Relaxed crystal structures

Nb5Ga2C4 (P63/mmc), relaxed in r2SCAN:
{"group": "P6_3/mmc", "cell": {"a": 3.154, "c": 34.065}, "sites": [["Nb", "2a", 0, 0, 0], ["C", "4f", "1/3", "2/3", 0.038], ["Nb", "4f", "2/3", "1/3", 0.0768], ["C", "4e", 0, 0, 0.1158], ["Nb", "4f", "1/3", "2/3", 0.1493], ["Ga", "4f", "2/3", "1/3", 0.214]]}

Nb5Ga2C4 (P63/mmc), relaxed in PBEsol:
{"group": "P6_3/mmc", "cell": {"a": 3.129, "c": 33.928}, "sites": [["Nb", "2a", 0, 0, 0], ["C", "4f", "1/3", "2/3", 0.038], ["Nb", "4f", "2/3", "1/3", 0.0766], ["C", "4e", 0, 0, 0.1155], ["Nb", "4f", "1/3", "2/3", 0.149], ["Ga", "4f", "2/3", "1/3", 0.2138]]}

Nb7C6Sb2 (P-3m1), relaxed in r2SCAN:
{"group": "P-3m1", "cell": {"a": 3.187, "c": 24.238}, "sites": [["Nb", "1a", 0, 0, 0], ["C", "2d", "1/3", "2/3", 0.0533], ["Nb", "2d", "2/3", "1/3", 0.1059], ["C", "2c", 0, 0, 0.1598], ["Nb", "2d", "1/3", "2/3", 0.2136], ["C", "2d", "2/3", "1/3", 0.2671], ["Nb", "2c", 0, 0, 0.3144], ["Sb", "2d", "1/3", "2/3", 0.4131]]}

Nb7In2C6 (P-3m1), relaxed in r2SCAN:
{"group": "P-3m1", "cell": {"a": 3.179, "c": 22.803}, "sites": [["Nb", "1a", 0, 0, 0], ["C", "2d", "1/3", "2/3", 0.0573], ["Nb", "2d", "2/3", "1/3", 0.1118], ["C", "2c", 0, 0, 0.1697], ["Nb", "2d", "1/3", "2/3", 0.2271], ["C", "2d", "2/3", "1/3", 0.2851], ["Nb", "2c", 0, 0, 0.3343], ["In", "2d", "1/3", "2/3", 0.4418]]}

Nb7Pb2C6 (P-3m1), relaxed in r2SCAN:
{"group": "P-3m1", "cell": {"a": 3.19, "c": 24.574}, "sites": [["Nb", "1a", 0, 0, 0], ["C", "2d", "1/3", "2/3", 0.0531], ["Nb", "2d", "2/3", "1/3", 0.1034], ["C", "2c", 0, 0, 0.1571], ["Nb", "2d", "1/3", "2/3", 0.2103], ["C", "2d", "2/3", "1/3", 0.2639], ["Nb", "2c", 0, 0, 0.3097], ["Pb", "2d", "1/3", "2/3", 0.4171]]}

Nb7Tl2C6 (P-3m1), relaxed in r2SCAN:
{"group": "P-3m1", "cell": {"a": 3.19, "c": 23.017}, "sites": [["Nb", "1a", 0, 0, 0], ["C", "2d", "1/3", "2/3", 0.0567], ["Nb", "2d", "2/3", "1/3", 0.1106], ["C", "2c", 0, 0, 0.1677], ["Nb", "2d", "1/3", "2/3", 0.2245], ["C", "2d", "2/3", "1/3", 0.282], ["Nb", "2c", 0, 0, 0.33], ["Tl", "2d", "1/3", "2/3", 0.4399]]}

Nb7In2C6 (R-3m), relaxed in r2SCAN:
{"group": "R-3m", "cell": {"a": 3.179, "c": 68.821}, "sites": [["Nb", "3a", 0, 0, 0], ["C", "6c", 0, 0, 0.3523], ["Nb", "6c", 0, 0, 0.2963], ["C", "6c", 0, 0, 0.0563], ["Nb", "6c", 0, 0, 0.4087], ["C", "6c", 0, 0, 0.2389], ["Nb", "6c", 0, 0, 0.1109], ["In", "6c", 0, 0, 0.4795]]}

Nb7Ge2C6 (R-3m), relaxed in r2SCAN:
{"group": "R-3m", "cell": {"a": 3.178, "c": 65.27}, "sites": [["Nb", "3a", 0, 0, 0], ["C", "6c", 0, 0, 0.3531], ["Nb", "6c", 0, 0, 0.294], ["C", "6c", 0, 0, 0.0595], ["Nb", "6c", 0, 0, 0.4128], ["C", "6c", 0, 0, 0.234], ["Nb", "6c", 0, 0, 0.1172], ["Ge", "6c", 0, 0, 0.4815]]}

Nb9Ga4C8 (R-3m), relaxed in r2SCAN:
{"group": "R-3m", "cell": {"a": 3.16, "c": 94.922}, "sites": [["Nb", "3a", 0, 0, 0], ["C", "6c", 0, 0, 0.3469], ["Nb", "6c", 0, 0, 0.3059], ["C", "6c", 0, 0, 0.041], ["Nb", "6c", 0, 0, 0.3876], ["C", "6c", 0, 0, 0.2649], ["Nb", "6c", 0, 0, 0.0822], ["C", "6c", 0, 0, 0.4293], ["Nb", "6c", 0, 0, 0.2251], ["Ga", "6c", 0, 0, 0.131], ["Ga", "6c", 0, 0, 0.1568]]}

Nb7Zn2C6 (R-3m), relaxed in PBEsol:
{"group": "R-3m", "cell": {"a": 3.133, "c": 66.314}, "sites": [["Nb", "3a", 0, 0, 0], ["C", "6c", 0, 0, 0.353], ["Nb", "6c", 0, 0, 0.2948], ["C", "6c", 0, 0, 0.0583], ["Nb", "6c", 0, 0, 0.4114], ["C", "6c", 0, 0, 0.2354], ["Nb", "6c", 0, 0, 0.1149], ["Zn", "6c", 0, 0, 0.4811]]}

Nb8Ga3C7 (R-3m), relaxed in r2SCAN:
{"group": "R-3m", "cell": {"a": 3.153, "c": 81.854}, "sites": [["C", "3a", 0, 0, 0], ["Nb", "6c", 0, 0, 0.3172], ["C", "6c", 0, 0, 0.3651], ["Nb", "6c", 0, 0, 0.0472], ["C", "6c", 0, 0, 0.2698], ["Nb", "6c", 0, 0, 0.413], ["C", "6c", 0, 0, 0.0957], ["Nb", "6c", 0, 0, 0.2234], ["Ga", "6c", 0, 0, 0.4698], ["Ga", "3b", 0, 0, 0.5]]}
